Relaxed point defects in Lu2O2Se (P-3m1)

Each is one defect in a periodic cell, named by the atoms that it adds and removes. Nearby atoms may have rearranged, and its site needn't be the most stable one. Unless it was free, the lattice is the bulk crystal's, which may come from another functional.

Lu in place of one Se atom (Lu25O24Se11, charge -3, atomic moments summing to 1.3 μB), loosely relaxed in r2SCAN:
60
Lattice="7.4843 0 -6.6798 -3.7422 6.4816 -6.6798 3.7422 6.4816 6.6798" pbc="T T T"
O 3.744 8.625 -9.163
O 1.897 5.43 -9.078
O 5.578 5.4 -9.14
Lu 3.734 4.299 -8.723
Lu 1.825 7.613 -8.602
Lu 5.681 7.599 -8.627
Se 5.633 9.786 -6.75
Se 5.592 3.212 -6.718
Se 1.864 3.262 -6.696
Se 0.062 6.53 -6.738
Se 3.771 6.491 -6.7
Lu 7.568 11.747 -6.08
Lu 7.481 2.067 -4.785
Lu 5.588 5.346 -4.772
Lu 3.846 8.624 -4.754
Lu 3.621 2.177 -4.675
Lu 1.845 5.471 -4.708
Lu 0.119 8.589 -4.74
Lu 7.492 8.557 -4.706
Lu -1.368 5.768 -4.534
Lu 5.196 12.19 -4.51
O 0.133 4.18 -4.155
O 3.742 4.335 -4.177
O 7.435 4.286 -4.241
O 5.65 7.498 -4.19
O 2.044 7.626 -4.208
O 7.308 10.62 -4.21
O 3.628 10.661 -4.164
O 5.534 1.315 -4.134
O -1.817 7.842 -4.124
O 9.263 5.349 -2.609
O -0.05 2.166 -2.464
O 3.637 2.229 -2.451
O 1.961 5.389 -2.469
O 5.617 5.39 -2.513
O 3.804 8.621 -2.478
O 7.516 8.559 -2.489
O 0.103 8.708 -2.506
O 1.801 11.824 -2.491
Lu -0.07 10.802 -2.197
Lu 7.46 4.278 -2.01
Lu 0.035 4.359 -1.952
Lu 1.874 7.539 -1.996
Lu 1.8 1.023 -1.902
Lu 3.753 4.323 -1.926
Lu 9.428 7.486 -1.914
Lu 5.631 7.552 -1.939
Lu 3.719 10.823 -1.948
Se 1.864 3.207 -0.024
Se 5.646 3.257 -0.013
Se 0.007 6.486 -0.027
Se 3.744 6.482 -0.017
Se 7.446 6.496 -0.022
Se 1.887 9.73 -0.013
Lu 1.818 5.358 1.853
Lu 3.694 8.619 1.947
Lu 5.651 5.451 1.957
O 3.723 4.343 2.359
O 1.878 7.502 2.483
O 5.481 7.581 2.515

Lu in place of one Se atom (Lu25O24Se11, charge +2, atomic moments summing to 0.8 μB), loosely relaxed in r2SCAN:
60
Lattice="7.4843 0 -6.6798 -3.7422 6.4816 -6.6798 3.7422 6.4816 6.6798" pbc="T T T"
O 1.837 5.408 -9.16
O 3.766 8.646 -9.14
O 5.627 5.352 -8.981
Lu 5.59 7.544 -8.552
Lu 1.888 7.565 -8.624
Lu 3.681 4.282 -8.528
Se 5.661 3.188 -6.683
Lu -2.654 6.447 -6.743
Se 0.037 6.474 -6.689
Se 3.716 6.497 -6.659
Se 7.488 6.5 -6.671
Se 5.613 9.768 -6.665
Lu 3.814 2.205 -4.863
Lu -0.007 8.594 -4.76
Lu 1.885 5.39 -4.713
Lu 5.604 5.434 -4.75
Lu 7.432 8.637 -4.706
Lu 3.707 8.673 -4.729
Lu 5.616 11.897 -4.713
Lu 7.421 2.183 -4.638
Lu -1.831 5.222 -4.382
O -1.95 7.41 -4.282
O 5.621 1.067 -4.179
O 7.456 4.323 -4.181
O 3.753 4.352 -4.216
O 1.852 7.549 -4.174
O 5.566 7.587 -4.171
O 3.667 10.859 -4.161
O 0.059 4.269 -4.107
O 7.457 10.773 -4.078
O 0.015 2.128 -2.553
O 3.846 2.236 -2.604
O 9.301 5.4 -2.56
O 1.887 5.389 -2.467
O 5.61 5.429 -2.504
O -0.074 8.59 -2.539
O 7.468 8.611 -2.471
O 3.687 8.679 -2.482
O 1.734 12.03 -2.392
Lu 1.987 1.265 -2.311
Lu -0.138 10.757 -2.072
Lu 3.788 4.358 -1.965
Lu 9.354 7.534 -1.978
Lu 3.705 10.835 -1.954
Lu 0.055 4.279 -1.854
Lu 7.457 4.339 -1.922
Lu 1.845 7.558 -1.949
Lu 5.582 7.574 -1.932
Se 1.813 3.025 -0.021
Se 5.582 3.239 -0.005
Se 3.684 6.479 -0.021
Se 7.515 6.476 -0.016
Se 5.557 9.738 -0.014
Se 1.752 9.914 0.009
Lu 1.823 5.411 1.903
Lu 5.571 5.401 1.869
Lu 3.702 8.637 1.871
O 5.644 7.594 2.29
O 3.709 4.29 2.425
O 1.845 7.576 2.46

Lu in place of one Se atom (Lu25O24Se11, charge +4, atomic moments summing to 0.5 μB), loosely relaxed in r2SCAN:
60
Lattice="7.4843 0 -6.6798 -3.7422 6.4816 -6.6798 3.7422 6.4816 6.6798" pbc="T T T"
O 3.7 6.171 -11.873
O 5.571 5.252 -9.209
O 3.843 8.579 -9.053
O 1.98 5.286 -9.008
Lu 5.678 7.415 -8.606
Lu 1.911 7.549 -8.486
Lu 3.797 4.275 -8.396
Se 5.778 2.891 -6.687
Se -0.011 6.417 -6.713
Se 1.961 9.693 -6.663
Se 3.835 6.457 -6.623
Se 5.722 9.988 -6.592
Lu 7.393 8.504 -4.945
Lu 0.083 8.543 -4.774
Lu 1.94 5.333 -4.726
Lu 5.68 5.308 -4.721
Lu -1.789 5.392 -4.733
Lu 3.73 8.62 -4.672
Lu 3.789 2.126 -4.648
Lu 7.567 2.003 -4.532
Lu 5.479 11.891 -4.398
O 0.074 4.236 -4.194
O 3.82 4.272 -4.184
O 1.942 7.491 -4.185
O 5.596 7.483 -4.231
O 7.576 4.236 -4.134
O -1.736 7.513 -4.132
O 5.568 1.061 -4.009
O 3.517 10.905 -3.892
O 7.375 8.783 -2.703
O -0.07 2.072 -2.529
O 1.916 5.314 -2.496
O 5.685 5.372 -2.493
O 0.055 8.46 -2.511
O 3.795 8.582 -2.466
O 3.806 2.185 -2.436
O 9.422 5.498 -2.421
Lu 9.145 7.73 -2.365
Lu -0.026 10.538 -2.08
Lu 1.922 1.202 -1.964
Lu 0.035 4.25 -1.979
Lu 5.628 7.514 -1.998
Lu 3.802 4.3 -1.929
Lu 7.517 4.293 -1.933
Lu 1.914 7.452 -1.94
Lu 3.886 10.637 -1.714
O 0.867 12.389 -1.522
Lu 10.459 6.395 -0.349
Se 1.842 3.114 0.038
Se 0.014 6.343 -0.035
Se 3.767 6.443 -0.03
Se 7.618 6.493 -0.025
Se 1.841 9.727 -0.033
Se 5.703 9.588 0.063
Lu 5.606 5.385 1.732
Lu 1.902 5.313 1.895
Lu 3.79 8.591 1.89
O 1.82 7.528 2.269
O 3.85 4.275 2.482
O 5.667 7.424 2.545

Lu in place of one Se atom (Lu25O24Se11, charge -2, atomic moments summing to 1.9 μB), loosely relaxed in r2SCAN:
60
Lattice="7.4843 0 -6.6798 -3.7422 6.4816 -6.6798 3.7422 6.4816 6.6798" pbc="T T T"
O 3.735 8.634 -9.154
O 1.843 5.436 -9.073
O 5.575 5.384 -9.118
Lu 3.703 4.31 -8.703
Lu 1.813 7.604 -8.61
Lu 5.67 7.618 -8.607
Se 5.592 3.203 -6.7
Se 1.87 3.259 -6.697
Se -0.022 6.516 -6.727
Se 3.752 6.494 -6.695
Se 5.652 9.817 -6.745
Lu 7.683 11.773 -6.116
Lu 5.594 5.355 -4.763
Lu 3.82 8.622 -4.752
Lu 3.665 2.139 -4.696
Lu 7.463 2.095 -4.745
Lu 1.877 5.438 -4.699
Lu 0.106 8.62 -4.743
Lu 7.473 8.585 -4.708
Lu 5.278 12.076 -4.55
Lu -1.326 5.757 -4.45
O 3.751 4.317 -4.183
O 7.446 4.299 -4.227
O 5.641 7.512 -4.193
O 2.015 7.602 -4.213
O 3.642 10.674 -4.166
O 7.172 10.682 -4.227
O 5.565 1.243 -4.127
O 0.146 4.184 -4.14
O -1.824 7.828 -4.124
O 9.285 5.367 -2.593
O -0.045 2.159 -2.474
O 3.66 2.212 -2.464
O 1.955 5.381 -2.466
O 5.613 5.396 -2.512
O 3.786 8.619 -2.483
O 7.515 8.606 -2.499
O 0.092 8.712 -2.512
O 1.824 11.838 -2.508
Lu -0.053 10.818 -2.201
Lu 1.805 1.043 -1.973
Lu 7.461 4.298 -1.996
Lu 1.868 7.532 -1.996
Lu 0.042 4.333 -1.918
Lu 3.756 4.316 -1.93
Lu 9.414 7.497 -1.918
Lu 5.629 7.555 -1.939
Lu 3.708 10.8 -1.944
Se 1.855 3.192 -0.019
Se 5.641 3.253 -0.018
Se -0.002 6.495 -0.022
Se 3.74 6.478 -0.021
Se 7.476 6.486 -0.037
Se 1.877 9.693 -0.015
Lu 1.821 5.38 1.86
Lu 5.662 5.459 1.927
Lu 3.695 8.621 1.94
O 3.73 4.352 2.355
O 1.865 7.521 2.488
O 5.495 7.59 2.485

Lu in place of one Se atom (Lu25O24Se11, charge -4, atomic moments summing to 1.8 μB), relaxed in r2SCAN:
60
Lattice="7.4843 0 -6.6798 -3.7422 6.4816 -6.6798 3.7422 6.4816 6.6798" pbc="T T T"
O 3.748 8.622 -9.165
O 1.947 5.434 -9.108
O 5.58 5.401 -9.147
Lu 3.75 4.281 -8.721
Lu 1.789 7.605 -8.628
Lu 5.68 7.6 -8.636
Se 5.582 3.223 -6.715
Se 1.863 3.264 -6.699
Se 0.079 6.527 -6.736
Se 3.773 6.493 -6.696
Se 5.636 9.785 -6.742
Lu 7.536 11.765 -6.058
Lu 7.476 2.057 -4.808
Lu 5.577 5.33 -4.77
Lu 3.849 8.619 -4.752
Lu 1.837 5.472 -4.705
Lu 7.504 8.537 -4.686
Lu 0.12 8.592 -4.736
Lu 3.598 2.12 -4.644
Lu -1.381 5.767 -4.544
Lu 5.195 12.236 -4.538
O 0.124 4.187 -4.161
O 3.725 4.332 -4.179
O 7.434 4.286 -4.241
O 5.65 7.486 -4.19
O 2.046 7.628 -4.207
O 7.351 10.588 -4.199
O 3.68 10.651 -4.193
O 5.552 1.369 -4.125
O -1.817 7.843 -4.13
O 9.26 5.338 -2.597
O -0.059 2.172 -2.458
O 1.953 5.397 -2.465
O 5.609 5.383 -2.517
O 7.518 8.548 -2.477
O 3.804 8.632 -2.484
O 0.104 8.711 -2.499
O 1.814 11.789 -2.505
O 3.62 2.262 -2.432
Lu -0.058 10.811 -2.188
Lu 7.454 4.273 -2.011
Lu 0.031 4.351 -1.956
Lu 1.876 7.55 -1.994
Lu 3.748 10.872 -1.988
Lu 1.819 0.98 -1.915
Lu 3.745 4.336 -1.928
Lu 5.628 7.549 -1.935
Lu 9.446 7.457 -1.852
Se 1.857 3.21 -0.026
Se 5.64 3.26 -0.018
Se 0.003 6.485 -0.026
Se 3.729 6.49 -0.017
Se 7.415 6.493 -0.047
Se 1.879 9.754 -0.014
Lu 1.828 5.35 1.866
Lu 5.708 5.477 1.967
Lu 3.665 8.627 1.954
O 3.728 4.343 2.36
O 1.878 7.484 2.498
O 5.421 7.59 2.511

One Se vacancy (Lu48O48Se23, charge +2), relaxed in r2SCAN:
119
Lattice="11.2265 6.4816 0 0 12.9632 0 0 0 13.3597" pbc="T T T"
Se 1.828 3.164 0
Se 5.613 3.242 -0.001
Se 0 6.482 -0.001
Se 7.573 6.483 0
Se 5.613 9.723 -0.001
Se 1.826 9.799 0
Se 7.484 12.964 0
Se 9.398 16.282 -0.001
Lu 3.727 2.151 1.937
Lu 1.873 5.423 1.946
Lu 5.595 5.392 1.946
Lu 3.761 8.63 1.946
Lu 7.502 8.633 1.938
Lu 0 8.661 1.937
Lu 5.632 11.873 1.946
Lu 9.355 11.904 1.946
Lu 7.468 15.113 1.946
Lu 0.001 2.251 2.032
Lu 9.278 5.357 2.033
Lu 1.949 11.838 2.031
O 1.786 1.031 2.455
O 3.725 4.311 2.491
O 7.455 4.305 2.523
O 0.001 4.355 2.523
O 9.442 7.513 2.456
O 1.871 7.583 2.491
O 5.632 7.552 2.491
O 3.771 10.786 2.523
O 7.502 10.793 2.491
O 0 10.902 2.455
O 5.596 14.034 2.491
O 9.356 14.064 2.491
O 3.705 2.14 4.162
O 0.001 2.195 4.213
O 1.875 5.42 4.179
O 5.596 5.396 4.179
O 9.326 5.385 4.213
O 3.756 8.63 4.179
O 7.522 8.622 4.162
O 0 8.686 4.162
O 1.9 11.866 4.212
O 5.631 11.877 4.179
O 9.352 11.902 4.179
O 7.47 15.113 4.179
Lu 3.728 4.319 4.74
Lu 1.875 7.576 4.739
Lu 5.622 7.552 4.739
Lu 7.498 10.801 4.74
Lu 5.603 14.033 4.739
Lu 9.35 14.057 4.74
Lu 1.861 1.075 4.752
Lu 7.451 4.303 4.775
Lu 0 4.36 4.775
Lu 9.365 7.557 4.752
Lu -0.001 10.815 4.752
Lu 3.775 10.784 4.774
Se 0 0 6.679
Se 1.869 3.236 6.679
Se 5.613 3.241 6.679
Se 0 6.482 6.679
Se 3.742 6.483 6.679
Se 7.49 6.483 6.679
Se 1.867 9.728 6.679
Se 5.613 9.723 6.679
Se 9.359 9.718 6.679
Se 3.736 12.963 6.679
Se 7.484 12.964 6.679
Se 9.358 16.21 6.679
Lu 0.001 2.15 8.605
Lu 3.775 2.18 8.584
Lu 1.876 5.389 8.618
Lu 5.623 5.412 8.618
Lu 9.365 5.407 8.606
Lu 0 8.604 8.584
Lu 3.729 8.645 8.618
Lu 7.451 8.662 8.583
Lu 1.861 11.889 8.606
Lu 5.604 11.894 8.619
Lu 9.351 11.87 8.619
Lu 7.498 15.127 8.619
O 1.9 1.097 9.145
O 9.326 7.58 9.145
O -0.001 10.77 9.145
O 0 4.279 9.196
O 3.756 4.333 9.179
O 7.521 4.343 9.196
O 1.874 7.544 9.179
O 5.596 7.569 9.179
O 3.705 10.825 9.196
O 7.47 10.815 9.179
O 9.352 14.026 9.179
O 5.63 14.05 9.179
O 3.771 2.177 10.835
O 7.455 8.66 10.835
O 11.225 15.091 10.836
O 0 2.062 10.902
O 1.87 5.382 10.867
O 5.63 5.412 10.867
O 9.44 5.452 10.903
O 3.724 8.653 10.867
O 1.785 11.933 10.902
O 5.595 11.894 10.867
O 9.355 11.863 10.867
O 7.501 15.135 10.867
Lu 1.948 1.126 11.326
Lu 9.277 7.608 11.325
Lu 11.225 17.195 11.326
Lu 0 4.303 11.421
Lu 3.758 4.333 11.412
Lu 7.499 4.332 11.422
Lu 1.871 7.542 11.412
Lu 5.595 7.572 11.412
Lu 3.724 10.813 11.421
Lu 7.466 10.816 11.412
Lu 9.353 14.023 11.412
Lu 5.632 14.054 11.412
Se 3.743 6.482 13.358
Se 9.401 9.647 13.358
Se 3.654 12.962 13.358

One O vacancy (Lu48O47Se24, charge +2), relaxed in r2SCAN:
119
Lattice="11.2265 6.4816 0 0 12.9632 0 0 0 13.3597" pbc="T T T"
Se 5.591 3.24 0.001
Se 3.728 6.468 0.002
Se 7.51 6.498 0.031
Se 1.862 9.74 0.001
Se 5.633 9.721 0.001
Se 7.496 12.949 0.002
Se 11.225 12.932 0.029
Se 3.714 12.979 0.031
Se 9.362 16.222 0.001
Lu 11.225 8.643 1.707
Lu 5.604 5.398 1.929
Lu 3.741 8.643 1.911
Lu 5.621 11.88 1.929
Lu 7.483 15.125 1.91
Lu 11.225 15.133 1.929
Lu 3.735 2.163 1.958
Lu 1.869 5.395 1.958
Lu 9.359 5.406 1.958
Lu 7.49 8.645 1.958
Lu 1.865 11.888 1.958
Lu 9.356 11.877 1.957
O 3.716 4.307 2.508
O 7.475 4.322 2.486
O 1.865 7.569 2.486
O 5.608 7.556 2.486
O 3.749 10.804 2.487
O 7.509 10.789 2.508
O 5.615 14.038 2.486
O 9.358 14.051 2.486
O 11.225 17.314 2.509
O 1.712 1.172 2.653
O 9.511 7.654 2.653
O 11.224 10.622 2.653
O 5.591 5.391 4.171
O 1.872 5.466 4.182
O 3.74 8.643 4.161
O 7.425 8.613 4.182
O 1.924 11.849 4.183
O 5.632 11.873 4.172
O 9.351 11.948 4.182
O 3.797 15.095 4.182
O 7.483 15.125 4.161
O 11.225 15.147 4.172
O 9.3 18.331 4.182
Lu 3.736 4.32 4.739
Lu 5.56 7.546 4.725
Lu 1.879 7.615 4.726
Lu 3.78 10.769 4.726
Lu 7.486 10.801 4.738
Lu 5.661 14.028 4.725
Lu 9.343 14.097 4.726
Lu 7.442 17.251 4.726
Lu 11.224 17.29 4.739
Lu 9.144 7.442 4.828
Lu 11.224 11.045 4.829
Lu 2.078 13.923 4.83
Se 11.225 6.557 6.549
Se 9.418 9.685 6.549
Se 1.806 3.203 6.55
Se 7.419 6.446 6.694
Se 3.72 6.475 6.681
Se -0.001 6.554 6.694
Se 1.873 9.744 6.682
Se 5.629 9.709 6.681
Se 3.803 12.928 6.695
Se 7.503 12.958 6.681
Se 5.595 16.189 6.681
Se 9.35 16.226 6.682
Lu -0.001 2.161 8.617
Lu 1.866 5.421 8.621
Lu 5.588 5.388 8.633
Lu 9.335 5.396 8.621
Lu 3.741 8.643 8.626
Lu 7.469 8.629 8.621
Lu -0.001 8.67 8.632
Lu 1.889 11.877 8.621
Lu 5.636 11.869 8.632
Lu 9.359 11.903 8.621
Lu 3.756 15.11 8.621
Lu 7.483 15.125 8.626
O 1.863 1.084 9.142
O 9.36 7.566 9.141
O 11.225 10.796 9.141
O 3.707 4.302 9.158
O 7.475 4.326 9.182
O 1.863 7.567 9.182
O 5.611 7.554 9.183
O 3.749 10.807 9.183
O 7.517 10.784 9.158
O 5.613 14.036 9.182
O 9.361 14.049 9.182
O 11.225 17.324 9.158
O 11.225 8.642 10.846
O 1.859 5.407 10.851
O 5.598 5.395 10.865
O 9.345 5.409 10.851
O 3.741 8.643 10.865
O 7.484 8.632 10.851
O 1.879 11.891 10.851
O 5.625 11.876 10.864
O 9.364 11.889 10.851
O 3.74 15.113 10.851
O 7.482 15.125 10.865
O 11.225 15.14 10.864
Lu 3.733 4.318 11.408
Lu 7.476 4.319 11.425
Lu 1.868 7.57 11.425
Lu 5.605 7.56 11.425
Lu 9.35 7.561 11.398
Lu 3.746 10.801 11.425
Lu 7.489 10.8 11.408
Lu 11.224 10.807 11.397
Lu 1.872 14.043 11.398
Lu 5.617 14.041 11.425
Lu 9.353 14.052 11.425
Lu 11.224 17.293 11.408
Se 1.889 3.252 13.34
Se 9.335 9.734 13.34
Se -0.001 12.941 13.342

One interstitial O atom (Lu48O49Se24, charge -2), relaxed in r2SCAN:
121
Lattice="11.2265 6.4816 0 0 12.9632 0 0 0 13.3597" pbc="T T T"
Lu 3.81 2.199 1.929
Lu 1.869 5.379 1.938
Lu 5.635 5.409 1.938
Lu 0.001 8.564 1.929
Lu 3.725 8.656 1.938
Lu 7.417 8.681 1.929
Lu 5.593 11.891 1.938
Lu 9.36 11.861 1.938
Lu 7.503 15.138 1.938
Lu 0 2.029 2.042
Lu 1.758 11.949 2.043
Lu 9.47 18.43 2.042
O 2.034 1.175 2.436
O 9.192 7.655 2.435
O 0.002 10.614 2.436
O 0.001 4.348 2.487
O 3.753 4.343 2.492
O 7.461 4.308 2.487
O 1.885 7.542 2.492
O 5.589 7.56 2.492
O 3.766 10.789 2.487
O 7.474 10.825 2.492
O 5.638 14.042 2.492
O 9.342 14.023 2.492
O 0 0 3.333
O 3.766 2.174 4.187
O 1.885 5.421 4.182
O 5.589 5.403 4.182
O 0 8.615 4.187
O 3.752 8.619 4.182
O 7.461 8.656 4.187
O 11.225 8.829 4.237
O 2.034 11.79 4.238
O 5.638 11.885 4.182
O 9.342 11.903 4.182
O 7.474 15.102 4.182
O 9.194 18.27 4.237
Lu 1.757 1.015 4.631
Lu 9.468 7.496 4.63
Lu 0 10.934 4.631
Lu 3.724 4.307 4.737
Lu 7.418 4.283 4.745
Lu 0 4.398 4.745
Lu 1.867 7.584 4.737
Lu 5.634 7.554 4.736
Lu 3.809 10.764 4.745
Lu 7.501 10.789 4.737
Lu 5.592 14.036 4.737
Lu 9.358 14.066 4.737
Se 0 0.001 6.707
Se 1.873 3.233 6.69
Se 5.595 3.23 6.699
Se 0.001 6.503 6.699
Se 3.743 6.481 6.691
Se 7.49 6.486 6.689
Se 1.865 9.724 6.69
Se 5.632 9.712 6.699
Se 9.354 9.714 6.69
Se 3.737 12.969 6.69
Se 7.484 12.963 6.691
Se 9.363 16.206 6.69
Lu 0.001 2.161 8.614
Lu 3.739 2.158 8.616
Lu 1.872 5.396 8.619
Lu 5.619 5.403 8.619
Lu 9.356 5.401 8.614
Lu 0.002 8.646 8.616
Lu 3.739 8.645 8.619
Lu 7.489 8.639 8.616
Lu 1.873 11.882 8.614
Lu 5.61 11.885 8.619
Lu 9.356 11.878 8.619
Lu 7.489 15.125 8.619
O 1.872 1.081 9.186
O 0 4.322 9.184
O 3.742 4.324 9.183
O 7.484 4.32 9.183
O 1.874 7.561 9.183
O 5.611 7.56 9.183
O 9.355 7.562 9.185
O 0 10.801 9.185
O 3.744 10.802 9.184
O 7.485 10.805 9.183
O 5.615 14.042 9.184
O 9.354 14.042 9.183
O 0 2.162 10.853
O 3.744 2.162 10.855
O 1.873 5.402 10.855
O 5.612 5.403 10.855
O 9.354 5.401 10.853
O 0.001 8.64 10.854
O 3.742 8.64 10.855
O 7.483 8.643 10.854
O 1.872 11.882 10.853
O 5.615 11.885 10.855
O 9.353 11.884 10.855
O 7.485 15.121 10.855
Lu 1.872 1.081 11.424
Lu -0.001 4.317 11.422
Lu 3.739 4.32 11.419
Lu 7.488 4.323 11.421
Lu 1.871 7.566 11.419
Lu 5.616 7.56 11.419
Lu 9.354 7.563 11.423
Lu -0.001 10.801 11.423
Lu 3.738 10.806 11.422
Lu 7.487 10.8 11.419
Lu 5.609 14.042 11.419
Lu 9.356 14.048 11.419
Se 1.865 3.24 13.345
Se 5.633 3.252 13.336
Se 0 6.46 13.336
Se 3.742 6.482 13.345
Se 7.489 6.477 13.345
Se 11.225 6.482 13.328
Se 1.873 9.729 13.345
Se 5.594 9.734 13.336
Se 9.362 9.721 13.346
Se 3.738 12.958 13.346
Se 7.485 12.964 13.345
Se 9.353 16.211 13.346
